Relaxed structures: SrLuF5

In SrLuF5, a fraction x of the Lu atoms was replaced by La. Every composition used one cell of 14 atoms with 2 of these sites, and the atoms and the lattice relaxed.

Sr2LaLuF10 (C2), relaxed in PBEsol (VASP):
{"group": "C2", "cell": {"a": 4.302, "b": 15.845, "c": 5.752, "beta": 93.27}, "sites": [["F", "2a", 0, 0.1232, 0], ["F", "2b", 0, 0.8658, 0.5], ["F", "4c", 0.003, 0.3061, 0.2409], ["F", "4c", 0.0123, 0.6884, 0.7553], ["F", "4c", 0.2372, 0.4646, 0.8682], ["F", "4c", 0.2391, 0.5451, 0.343], ["La", "2b", 0, 0.426, 0.5], ["Lu", "2a", 0, 0.5789, 0], ["Sr", "2a", 0, 0.8197, 0], ["Sr", "2b", 0, 0.1781, 0.5]]}
